Relaxed structures: amorphous SiO2/HfO2 with an oxide layer of 75% Zr and 25% Ba

Each slab has the added oxide between SiO2 below and HfO2 above. Learned potentials melted, quenched and relaxed it. DFT then relaxed only its middle, for up to 12 steps.

A slab (Ba2Hf24O110Si24Zr6), relaxed in r2SCAN:
166
Lattice="10.5 0 0 0 10.5 0 0 0 29" pbc="T T F"
O 1.498 8.148 5.012
O 4.139 8.991 5.142
O 9.318 9.075 5.114
O 3.448 6.298 5.432
O 6.758 9.815 5.381
Si 2.994 7.885 5.615
Si 0.307 8.926 5.803
O 0.81 10.486 5.907
Si 8.231 9.89 6.04
Si 5.265 9.789 6.068
O 5.073 0.924 6.242
O 8.931 0.849 6.432
O 4.364 3.748 6.473
O 0.397 2.699 6.684
Si 3.603 5.219 6.693
Si 0.012 1.104 6.795
Si 4.455 2.186 7.079
O 2.082 4.79 7.123
O 2.825 8.132 7.223
O 10.45 8.149 7.222
O 2.952 1.601 7.278
O 5.263 8.869 7.445
O 8.076 9.159 7.473
Si 1.056 3.74 7.793
O 4.382 6.175 7.801
O 8.307 6.559 7.893
Si 4.171 7.804 8.081
Si 9.045 8.014 8.051
O 0.596 0.721 8.293
O 5.297 2.321 8.478
Si 2.056 1.378 8.611
O 6.665 4.502 8.594
O 10.365 4.466 8.6
O 1.803 2.934 9.002
Si 7.556 5.768 9.086
Si 6.172 3.203 9.503
O 3.589 8.148 9.541
O 9.37 8.228 9.615
O 6.471 6.859 9.665
O 2.841 0.643 9.773
O 7.375 2.333 10.191
Si 10.202 4.801 10.202
O 8.659 5.367 10.242
O 8.266 10.404 10.535
O 5.227 3.657 10.721
O 0.785 5.814 10.911
Si 8.836 8.959 10.934
O 10.405 3.462 11.054
Si 3.577 8.399 11.138
Si 6.256 7.367 11.176
Si 7.812 1.247 11.341
Si 2.645 0.777 11.374
O 5.168 8.523 11.364
O 2.97 4.455 11.627
O 7.669 8.055 11.656
O 1.13 1.189 11.762
O 2.881 7.128 11.843
O 2.954 9.745 11.822
O 3.631 1.903 11.979
Si 4.204 3.451 11.957
Si 2.045 5.739 11.976
O 9.968 8.998 12.075
O 9.079 1.726 12.244
Si 0.063 2.346 12.197
O 6.026 6.178 12.221
O 6.697 0.913 12.446
O 4.917 3.735 13.382
O 0.543 2.933 13.63
O 1.677 5.571 13.553
Si 9.75 8.708 13.655
Zr 7.092 6.819 13.807
O 9.021 7.279 13.978
O 5.984 8.475 13.98
Hf 6.55 10.355 14.229
O 0.749 8.616 14.271
O 8.792 9.858 14.312
O 7.636 4.816 14.406
Zr 6.486 3.022 14.541
O 5.169 1.161 14.695
Zr 0.927 4.352 14.995
O 7.76 1.514 15.092
Ba 4.269 5.945 15.636
Ba 3.052 0.746 15.74
O 0.282 6.357 15.785
Si 0.796 7.941 15.773
O 6.8 6.699 15.868
O 2.47 3.691 16.126
O 9.724 4.021 16.062
Zr 8.589 5.776 16.199
Zr 8.776 0.233 16.297
O 5.97 3.648 16.261
O 2.333 8.212 16.268
O 6.776 9.771 16.293
O 10.09 8.831 16.486
O 10.274 1.461 16.923
O 7.85 1.958 17.91
O 8.035 4.569 17.933
O 8.587 7.035 17.852
O 4.588 7.444 17.882
O 4.406 9.95 17.946
O 4.505 2.173 17.993
Hf 9.666 3.115 17.954
Hf 6.193 8.79 17.98
O 4.497 4.782 18.09
Hf 2.893 3.521 18.229
O 0.945 4.209 18.243
O 1.046 7.183 18.249
O 8.287 9.793 18.217
Hf 6.225 3.303 18.261
O 1.118 9.774 18.276
Zr 2.773 8.444 18.395
Hf 9.927 8.452 18.582
O 2.504 1.821 19.299
Hf 4.486 0.731 19.53
O 6.483 7.184 19.49
Hf 7.989 0.744 19.632
O 9.832 1.812 19.598
Hf 8.13 5.913 19.594
Hf 4.716 6.111 19.594
Hf 0.972 0.612 19.7
Hf 0.984 5.749 19.661
O 6.236 1.872 19.829
O 6.225 9.863 19.83
O 2.92 7.05 19.855
O 2.788 4.523 20.045
O 9.714 4.527 20.043
O 6.324 4.612 19.989
O 9.793 7.059 20.076
O 2.875 9.854 20.105
O 9.804 9.812 20.168
O 1.054 0.465 21.733
O 4.539 0.457 21.727
O 8.058 0.459 21.732
O 1.055 5.714 21.728
O 4.555 5.71 21.731
O 8.037 5.713 21.733
O 1.049 3.191 21.93
O 4.548 3.181 21.914
O 8.043 3.187 21.92
O 1.054 8.437 21.92
O 4.552 8.433 21.922
O 8.055 8.437 21.93
Hf 2.802 4.304 22.211
Hf 6.294 4.306 22.215
Hf 9.796 4.302 22.213
Hf 6.301 9.548 22.212
Hf 2.802 9.555 22.213
Hf 9.805 9.556 22.219
Hf 1.05 1.718 23.316
Hf 4.546 1.717 23.308
Hf 8.046 1.72 23.311
Hf 1.054 6.97 23.311
Hf 4.551 6.967 23.315
Hf 8.05 6.966 23.317
O 2.798 0.426 23.688
O 6.296 0.426 23.675
O 9.804 0.428 23.69
O 2.803 2.869 23.739
O 6.293 2.867 23.739
O 9.792 2.867 23.738
O 2.803 5.677 23.682
O 6.296 5.674 23.693
O 9.799 5.677 23.679
O 2.801 8.119 23.741
O 6.3 8.117 23.742
O 9.806 8.117 23.742

A slab (Ba2Hf24O110Si24Zr6), relaxed in r2SCAN:
166
Lattice="10.5 0 0 0 10.5 0 0 0 30" pbc="T T F"
O 9.98 6.447 5.453
O 8.835 9.25 5.473
O 1.002 4.284 5.799
O 8.344 1.584 5.88
Si 9.176 7.733 6.091
O 3.7 4.014 6.216
O 8.813 4.104 6.194
O 5.351 8.254 6.247
O 4.013 0.08 6.254
O 2.123 1.965 6.319
Si 10.143 5.045 6.293
O 7.734 7.048 6.283
Si 8.335 0.041 6.402
O 6.27 3.27 6.465
Si 2.203 3.553 6.624
Si 7.845 2.907 6.715
O 1.362 9.98 6.678
O 6.756 10.362 6.742
O 5.545 5.747 6.834
Si 2.582 0.539 6.907
Si 5.262 9.753 6.87
Si 5.084 4.227 7.033
Si 6.294 7.138 6.964
O 10.095 8.07 7.388
O 9.394 0.018 7.657
Si 0.196 9.522 7.743
O 10.331 5.324 7.895
O 1.98 3.914 8.213
O 7.871 2.614 8.33
O 2.798 0.661 8.506
O 6.611 7.559 8.512
O 4.989 9.603 8.457
O 4.756 4.007 8.602
Si 0.583 4.335 8.942
O 10.26 2.956 9.115
O 0.914 9.46 9.192
Si 5.592 8.442 9.389
Si 8.853 2.343 9.582
Si 2.033 10.488 9.8
O 4.413 7.462 9.911
Si 5.096 4.071 10.184
O 0.732 5.292 10.242
O 9.078 0.885 10.292
O 6.5 4.991 10.28
O 6.374 9.09 10.647
O 1.171 0.956 10.764
O 8.21 3.138 10.823
O 5.186 2.665 10.87
O 3.021 9.745 10.857
O 4.048 5.084 11.005
Si 7.646 4.57 11.32
Si 4.325 6.623 11.299
Si 10.229 0.704 11.485
O 8.916 5.55 11.5
Si 0.057 5.532 11.709
O 5.701 7 12.139
O 3.164 7.41 12.178
Si 6.143 8.562 12.176
Si 3.287 9.071 12.301
Ba 6.55 1.417 12.374
O 10 9.884 12.371
O 10.018 1.941 12.478
O 0.65 4.265 12.498
O 0.432 6.804 12.634
O 6.939 4.15 12.741
O 4.835 9.437 12.695
O 7.374 9.066 13.005
Si 0 3.138 13.43
O 2.355 9.343 13.578
O 9.14 3.782 14.031
Hf 8.952 9.577 14.097
Si 7.634 4.334 14.216
Zr 1.431 7.636 14.187
O 7.608 5.939 14.391
O 8.416 0.851 14.508
O 1.028 2.712 14.553
O 0.049 8.725 15.234
O 6.964 3.394 15.334
O 7.923 8.385 15.524
O 2.396 6.931 15.69
Si 7.654 6.795 15.754
Hf 8.355 1.95 16.252
O 3.071 1.979 16.369
O 9.125 6.484 16.442
Hf 1.148 2.745 16.538
O 6.445 1.259 16.581
O 9.642 3.596 16.616
O 10.363 1.208 16.687
O 6.442 6.408 16.695
O 4.186 4.57 16.791
Ba 2.872 9.865 16.921
Zr 4.818 2.651 16.96
O 1.329 4.675 17.248
Zr 9.587 8.465 17.199
O 8.546 10.277 17.222
Zr 2.937 5.882 17.566
Hf 9.877 5.17 17.847
O 5.362 8.621 18.003
O 4.724 0.772 18.124
Zr 6.573 10.208 18.087
O 0.276 7.046 18.299
O 8.245 2.193 18.413
O 2.756 7.84 18.408
O 7.93 4.844 18.453
O 8 7.913 18.47
O 1.103 2.16 18.642
O 0.399 9.613 18.569
Zr 6.553 6.289 18.714
Hf 9.868 0.942 18.762
O 4.715 3.06 18.946
O 4.562 6.112 19.095
O 2.485 4.79 19.665
O 8.378 10.391 19.703
O 10.003 4.487 19.772
Hf 1.214 8.149 19.81
Hf 4.41 8.378 19.888
O 3.206 9.999 19.963
Hf 4.544 1.104 20.077
Hf 7.961 3.42 20.068
O 5.883 10 20.084
Hf 1.144 3.38 20.212
O 6.396 4.795 20.339
Hf 4.406 4.372 20.355
Hf 8.083 8.646 20.375
O 9.829 2.094 20.636
O 6.365 7.488 20.589
O 6.349 2.138 20.729
O 9.848 7.733 20.702
O 2.984 2.359 20.764
O 2.812 7.4 20.813
O 1.083 3.47 22.343
O 4.581 3.469 22.347
O 8.086 3.474 22.349
O 1.087 8.72 22.356
O 4.596 8.723 22.354
O 8.092 8.725 22.359
O 1.088 0.946 22.538
O 4.587 0.947 22.544
O 1.087 6.199 22.542
O 4.587 6.2 22.542
O 8.087 6.2 22.549
O 8.088 0.95 22.55
Hf 2.836 2.064 22.828
Hf 6.336 2.065 22.835
Hf 9.839 2.065 22.832
Hf 2.838 7.315 22.837
Hf 6.339 7.316 22.841
Hf 9.839 7.319 22.842
Hf 1.085 4.729 23.926
Hf 4.584 4.729 23.928
Hf 8.086 4.73 23.933
Hf 1.089 9.983 23.934
Hf 4.589 9.981 23.936
Hf 8.089 9.982 23.94
O 2.834 3.44 24.297
O 6.335 3.439 24.302
O 9.836 3.441 24.3
O 2.841 8.691 24.305
O 6.339 8.693 24.31
O 9.839 8.692 24.314
O 2.836 0.633 24.359
O 6.336 0.632 24.364
O 9.842 0.633 24.361
O 2.836 5.879 24.357
O 6.333 5.879 24.364
O 9.838 5.88 24.362

A slab (Ba2Hf24O110Si24Zr6), relaxed in r2SCAN:
166
Lattice="10.5 0 0 0 10.5 0 0 0 29" pbc="T T F"
O 6.786 10.088 5.228
O 9.535 0.22 5.433
O 4.285 0.281 5.421
O 1.712 0.873 5.356
O 4.627 8.132 5.487
O 4.343 5.45 5.735
O 7.779 2.079 5.787
O 3.583 2.873 5.78
O 2.183 6.984 5.803
Si 5.308 9.598 5.839
Si 8.001 0.454 5.966
Si 3.167 1.306 5.989
O 9.868 6.897 6.112
Si 0.483 0.132 6.168
Si 3.774 6.914 6.199
O 8.024 4.979 6.379
O 0.832 9.074 6.441
Si 4.42 4.039 6.563
Si 0.841 7.464 6.59
Si 7.532 3.424 6.711
O 5.934 3.531 6.769
Si 8.569 6.41 7.002
O 7.524 7.674 7.243
O 5.565 9.463 7.436
O 7.997 10.326 7.495
O 0.487 0.898 7.615
O 3.092 1.121 7.594
O 3.866 6.94 7.843
Si 7.041 9.083 7.997
O 8.294 2.97 8.062
O 3.903 4.361 8.077
O 1.005 6.893 8.114
O 9.058 6.115 8.512
Si 1.804 0.98 8.559
Si 3.947 5.738 8.95
Si 10.325 6.768 9.21
O 2.179 9.969 9.227
O 6.629 1.615 9.442
O 4.653 0.128 9.609
Si 7.782 2.737 9.611
O 6.967 9.328 9.58
O 5.377 5.861 9.72
O 10.058 8.264 9.787
O 1.463 1.812 9.915
Si 6.188 0.201 10.085
O 2.828 5.882 10.123
O 7.293 4.175 10.169
Si 3.446 9.834 10.25
O 0.268 5.819 10.426
O 8.765 2.087 10.751
Si 6.399 5.338 10.876
O 3.875 8.516 11.042
Si 1.653 6.168 11.193
Si 1.395 0.976 11.332
Si 0.001 8.677 11.287
O 0.301 10.269 11.393
O 2.871 0.25 11.542
O 7.31 6.563 11.462
O 6.301 0.171 11.66
O 1.41 7.801 11.657
O 5.547 4.643 12.075
O 9.377 8.199 12.313
Si 8.588 2.154 12.4
O 1.723 5.32 12.53
O 1.418 1.971 12.595
O 4.537 2.179 12.634
O 7.087 2.638 12.789
Si 8.056 7.266 12.767
O 9.658 3.239 12.876
Si 5.624 3.312 13.017
Zr 3.247 8.718 12.998
O 8.656 0.725 13.216
O 7.136 8.463 13.436
Zr 6.741 10.36 13.521
Zr 0.913 3.843 13.571
Hf 3.173 1.333 13.782
O 8.505 6.23 13.856
O 1.993 10.049 13.872
O 4.595 10.016 13.949
O 3.687 7.158 14.005
O 2.628 3.193 14.457
O 5.491 3.649 14.576
Ba 10.312 9.957 15.129
O 10.416 4.108 15.306
O 6.627 0.423 15.515
O 3.918 1.422 15.681
Ba 7.572 5.08 15.793
Hf 3.843 6.818 15.98
O 0.79 1.647 16.12
Zr 3.975 3.648 16.075
O 2.532 5.24 16.156
Zr 4.453 10.02 16.236
Si 10.281 2.879 16.328
O 2.814 8.678 16.255
O 5.076 5.345 16.417
O 8.729 2.408 16.455
O 5.519 8.181 16.541
Hf 7.184 1.319 17.21
O 6.003 2.918 17.542
O 2.797 3.199 17.789
O 0.19 3.498 17.802
O 8.328 10.122 17.782
O 0.567 6.889 17.853
O 8.138 7 17.85
O 0.587 10.151 17.87
O 3.162 10.488 17.891
O 5.719 10.463 17.895
O 3.156 6.855 17.988
Hf 6.902 8.576 18.112
Hf 1.726 1.486 18.228
Zr 1.738 5.12 18.183
Hf 1.809 8.528 18.22
Hf 9.513 6.872 19.34
O 7.919 2.017 19.368
Hf 9.621 10.174 19.394
O 0.048 1.538 19.535
Hf 6.151 3.333 19.525
O 5.383 5.141 19.455
O 5.429 8.414 19.456
Hf 9.522 3.366 19.57
O 0.032 5.129 19.633
Hf 4.292 6.694 19.622
Hf 4.357 10.492 19.584
O 0.176 8.512 19.702
O 7.936 4.658 19.872
O 2.682 5.296 19.926
O 2.872 8.62 19.924
O 8.126 8.617 19.908
O 2.694 1.269 19.96
O 5.381 1.584 20.017
O 3.982 3.294 21.593
O 9.233 3.29 21.589
O 3.983 6.793 21.592
O 9.232 6.789 21.59
O 3.982 10.291 21.592
O 9.232 10.288 21.59
O 1.454 3.29 21.788
O 6.705 3.289 21.787
O 1.454 6.792 21.787
O 6.703 6.789 21.785
O 1.454 10.292 21.788
O 6.703 10.29 21.785
Hf 2.566 1.541 22.076
Hf 7.816 1.54 22.072
Hf 2.567 5.043 22.076
Hf 7.818 5.04 22.072
Hf 2.568 8.542 22.075
Hf 7.816 8.54 22.073
Hf 5.231 3.29 23.177
Hf 10.479 3.289 23.176
Hf 5.23 6.789 23.176
Hf 10.479 6.789 23.175
Hf 5.231 10.289 23.177
Hf 10.481 10.289 23.177
O 9.182 1.542 23.547
O 9.183 5.041 23.548
O 9.183 8.54 23.548
O 1.125 1.539 23.6
O 3.933 1.543 23.55
O 6.375 1.539 23.598
O 1.124 5.04 23.598
O 3.933 5.046 23.552
O 6.375 5.039 23.598
O 1.125 8.54 23.6
O 3.934 8.543 23.551
O 6.376 8.539 23.596

A slab (Ba2Hf24O110Si24Zr6), relaxed in r2SCAN:
166
Lattice="10.5 0 0 0 10.5 0 0 0 29" pbc="T T F"
O 10.209 9.089 5.17
O 5.078 9.391 5.235
O 7.659 10.104 5.161
O 9.969 1.146 5.258
O 5.818 1.536 5.275
O 4.571 6.675 5.351
O 2.568 8.235 5.37
O 1.618 2.688 5.521
Si 6.171 0 5.736
O 4.926 4.071 5.722
Si 9.177 10.267 5.691
O 2.42 5.132 5.762
Si 4.148 8.184 5.825
O 7.561 3.459 5.91
Si 1.2 8.951 5.885
O 1.77 10.483 5.896
Si 0.911 1.338 6.027
Si 6.017 2.934 6.114
Si 4.015 5.354 6.139
Si 1.333 4.062 6.355
O 10.188 4.301 6.362
Si 8.727 3.839 6.999
O 0.701 8.116 7.189
O 9.097 10.41 7.331
O 6.209 0.022 7.366
O 4.386 8.223 7.447
O 0.667 1.459 7.626
O 5.759 2.565 7.685
O 4.184 5.686 7.748
O 1.819 3.884 7.877
O 8.077 5.046 7.86
O 8.884 2.545 7.972
Si 9.695 1.157 8.217
Si 5.887 1.155 8.476
Si 4.749 7.035 8.508
O 6.361 6.863 8.718
Si 0.97 7.788 8.723
O 1.566 6.293 8.806
Si 1.513 4.743 9.245
Si 7.242 5.553 9.158
O 2.119 8.864 9.182
O 4.549 0.717 9.26
O 7.026 1.306 9.625
O 6.156 4.466 9.746
O 9.838 0.702 9.761
O 10.255 7.954 9.752
O 4.089 7.362 9.959
O 2.741 4.323 10.2
O 0.165 4.577 10.158
O 8.371 5.762 10.291
Si 2.975 8.415 10.489
Si 4.2 0.629 10.831
O 3.114 1.781 11.117
Si 6.98 1.502 11.231
Si 9.593 5.268 11.234
O 3.639 9.685 11.229
Si 0.204 7.99 11.333
Si 9.798 0.432 11.352
Si 3.068 3.375 11.435
Si 5.995 4.36 11.372
O 1.832 7.834 11.487
O 5.555 0.87 11.734
O 7.007 3.057 11.705
O 8.246 0.686 11.843
O 10.178 9.433 11.849
O 4.555 3.776 11.925
O 6.278 5.794 11.944
O 10.138 6.638 11.986
O 0.285 1.462 12.089
O 9.265 4.319 12.48
O 1.963 3.491 12.62
O 7.147 8.462 13.145
Si 1.143 2.188 13.262
O 4.396 7.514 13.728
Zr 6.213 6.775 13.751
Zr 8.104 3.467 14.006
O 2.222 1.294 14.063
O 7.256 1.652 14.169
O 6.483 4.5 14.169
Zr 7.115 10.072 14.245
O 0.201 2.687 14.476
Ba 4.726 2.385 14.623
O 1.55 8.672 14.629
O 5.228 10.187 14.778
Zr 3.553 8.901 14.883
Ba 0.66 5.225 15.297
O 6.887 7.079 15.609
O 9.639 7.244 15.693
O 8.501 9.834 15.653
O 8.755 4.01 15.777
Zr 0.145 8.921 15.973
Zr 1.435 1.722 16.09
O 2.75 3.412 16.184
O 2.898 0.157 16.312
O 3.646 7.674 16.366
O 10.488 0.372 16.591
Hf 8.139 7.102 17.089
O 0.074 2.795 17.44
Hf 8.553 0 17.651
O 7.063 8.984 17.738
O 7.62 1.885 17.829
Hf 8.717 3.799 17.759
O 7.14 5.306 17.759
O 1.735 5.495 17.806
O 9.613 5.626 17.782
O 9.506 8.657 17.846
O 1.551 8.765 17.783
Hf 3.043 3.853 18.142
Hf 2.95 7.141 18.12
O 2.281 1.82 18.173
Hf 3.076 10.371 18.286
O 4.185 5.641 18.627
O 4.91 3.272 18.672
O 4.927 0.451 18.784
O 4.075 8.608 18.962
O 9.886 0.331 19.214
Hf 6.228 1.902 19.357
Hf 0.552 2.041 19.367
Hf 6.004 5.27 19.351
Hf 5.977 9.035 19.391
Hf 0.317 5.546 19.452
Hf 0.295 8.835 19.484
O 9.817 3.689 19.608
O 6.712 7.149 19.793
O 1.855 0.028 19.905
O 7.222 0.121 19.893
O 1.924 3.729 19.86
O 7.172 3.67 19.903
O 1.821 7.188 19.886
O 9.792 7.176 19.92
O 0.694 1.912 21.539
O 5.944 1.915 21.543
O 0.699 5.415 21.541
O 5.947 5.413 21.542
O 0.697 8.917 21.542
O 5.947 8.916 21.543
O 3.222 1.914 21.741
O 8.473 1.913 21.738
O 3.226 5.412 21.739
O 8.475 5.414 21.736
O 3.225 8.914 21.739
O 8.474 8.914 21.746
Hf 2.111 0.163 22.024
Hf 7.362 0.164 22.028
Hf 2.112 3.664 22.026
Hf 7.361 3.663 22.025
Hf 2.114 7.163 22.025
Hf 7.363 7.163 22.027
Hf 4.697 1.913 23.13
Hf 9.949 1.912 23.126
Hf 4.699 5.412 23.129
Hf 9.948 5.412 23.127
Hf 4.699 8.914 23.128
Hf 9.951 8.912 23.13
O 0.747 0.164 23.499
O 5.995 0.165 23.501
O 0.744 3.663 23.496
O 5.995 3.662 23.499
O 8.803 3.664 23.549
O 0.746 7.165 23.498
O 5.996 7.162 23.5
O 3.554 0.164 23.552
O 8.805 0.165 23.554
O 3.553 3.664 23.554
O 3.555 7.164 23.551
O 8.805 7.161 23.553

A slab (Ba2Hf24O110Si24Zr6), relaxed in r2SCAN:
166
Lattice="10.5 0 0 0 10.5 0 0 0 30" pbc="T T F"
O 7.376 3.233 5.26
O 6.539 0.26 5.668
Si 7.037 1.801 6.045
O 9.09 5.178 6.16
O 6.461 5.6 6.214
Si 7.638 4.477 6.301
O 8.537 1.467 6.573
O 10.352 9.984 6.629
O 4.227 7.091 6.674
O 6.605 8.215 6.732
O 5.668 2.308 6.785
O 0.634 2.072 6.853
O 10.481 7.232 6.888
Si 6.073 9.755 6.884
Si 5.798 6.813 7.043
O 4.453 9.65 7.021
Si 9.944 0.983 7.159
O 3.15 3.108 7.25
O 2.06 8.692 7.155
O 0.946 4.693 7.262
Si 10.15 5.696 7.285
Si 0.469 8.68 7.405
Si 3.575 8.362 7.491
Si 1.544 3.213 7.591
O 7.687 3.846 7.799
Si 4.573 2.698 7.911
O 6.627 10.364 8.3
O 5.784 6.479 8.65
O 9.738 0.863 8.76
O 5.279 3.87 8.825
O 9.519 5.755 8.778
O 4.537 1.378 8.866
O 0.088 8.867 8.987
O 3.736 7.984 9.08
O 1.504 2.949 9.178
Si 6.876 3.673 9.183
Si 5.978 0.838 9.432
O 6.96 2.125 9.724
Si 10.415 10.278 9.738
Si 4.75 6.952 9.87
O 7.409 4.842 10.145
O 1.375 0.39 10.212
Si 8.862 5.583 10.284
Si 1.534 1.987 10.462
O 5.609 10.486 10.736
O 3.713 6.049 10.755
O 9.409 10.235 10.947
O 5.804 7.4 11.036
O 1.38 5.16 11.102
O 8.928 7.003 11.062
O 0.224 2.537 11.202
O 2.756 2.22 11.529
O 9.433 4.593 11.457
O 1.827 7.885 11.486
Si 2.336 6.406 11.622
Si 0.402 4.057 11.765
Si 5.837 10.364 12.326
Si 8.985 10.215 12.481
O 7.407 10.305 12.541
Si 8.999 7.304 12.677
Si 5.905 7.512 12.658
O 5.213 8.984 12.929
Si 2.71 2.919 13.016
O 9.593 8.79 12.977
O 5.136 1.065 13.107
O 7.444 7.364 13.136
Ba 1.985 9.721 13.142
O 1.205 3.668 13.165
O 2.439 6.171 13.299
O 9.625 0.887 13.353
O 4.052 3.768 13.35
O 9.858 6.286 13.592
O 5.18 6.475 13.638
O 2.675 1.869 14.243
Zr 5.339 2.296 14.641
Zr 3.817 5.521 14.693
O 7.27 2.39 14.893
Zr 0.838 6.374 15.008
Hf 9.031 1.166 15.238
O 0.958 8.344 15.178
O 7.768 10.133 15.296
O 0.656 0.673 15.431
O 2.072 4.495 15.453
Zr 1.342 2.638 15.725
O 4.96 4.126 15.78
O 9.871 2.903 15.964
Ba 7.896 4.766 16.085
O 3.047 6.681 16.235
O 4.749 1.256 16.254
O 10.234 5.814 16.47
Zr 0.968 9.653 16.765
O 2.972 9.854 16.775
O 8.38 7.569 17.03
O 5.617 9.325 17.045
Zr 7.64 9.353 17.052
Si 4.44 10.401 17.133
O 9.413 0.127 17.211
O 2.46 2.382 17.411
Hf 4.182 3.5 17.567
O 0.904 7.921 17.896
O 5.963 2.892 18.01
Hf 2.602 6.809 18.218
Hf 9.701 6.701 18.325
O 1.006 0.211 18.637
O 4.067 5.245 18.569
O 8.337 5.213 18.685
O 4.44 0.381 18.763
O 7.655 0.003 18.94
O 1.058 5.577 18.922
Hf 9.681 1.009 19.194
Hf 2.432 1.354 19.406
O 3.418 8.094 19.438
Hf 6.412 1.655 19.505
O 8.328 2.52 19.559
O 3.716 2.924 19.65
O 9.061 7.989 19.724
O 0.747 2.5 19.873
O 6.117 8.321 20.346
Hf 7.849 4.4 20.426
Hf 0.961 4.4 20.524
Hf 4.477 9.38 20.5
Hf 4.562 4.539 20.562
Hf 7.843 9.201 20.6
O 6.147 3.152 20.744
O 9.451 0.184 20.914
O 2.907 0.298 20.978
O 6.09 0.304 21.018
O 9.699 5.165 21.002
O 2.714 5.28 21.043
O 6.245 5.591 20.953
O 0.945 4.234 22.66
O 4.439 4.235 22.659
O 7.942 4.239 22.654
O 0.94 9.485 22.657
O 4.448 9.486 22.655
O 7.939 9.487 22.658
O 7.943 1.515 22.842
O 4.442 6.762 22.849
O 0.941 1.51 22.857
O 4.445 1.51 22.851
O 0.945 6.76 22.853
O 7.942 6.763 22.85
Hf 2.692 0.398 23.14
Hf 6.195 0.395 23.14
Hf 9.69 0.398 23.141
Hf 2.693 5.645 23.145
Hf 6.191 5.647 23.14
Hf 9.692 5.649 23.14
Hf 0.942 2.983 24.245
Hf 4.444 2.98 24.242
Hf 7.942 2.982 24.236
Hf 0.943 8.232 24.241
Hf 4.444 8.231 24.24
Hf 7.941 8.232 24.241
O 2.692 4.273 24.619
O 6.191 4.272 24.61
O 9.691 4.275 24.612
O 2.693 9.524 24.609
O 6.192 9.524 24.616
O 9.687 9.525 24.613
O 2.694 1.832 24.668
O 6.197 1.83 24.665
O 9.688 1.834 24.668
O 2.694 7.084 24.668
O 6.191 7.081 24.667
O 9.692 7.083 24.666
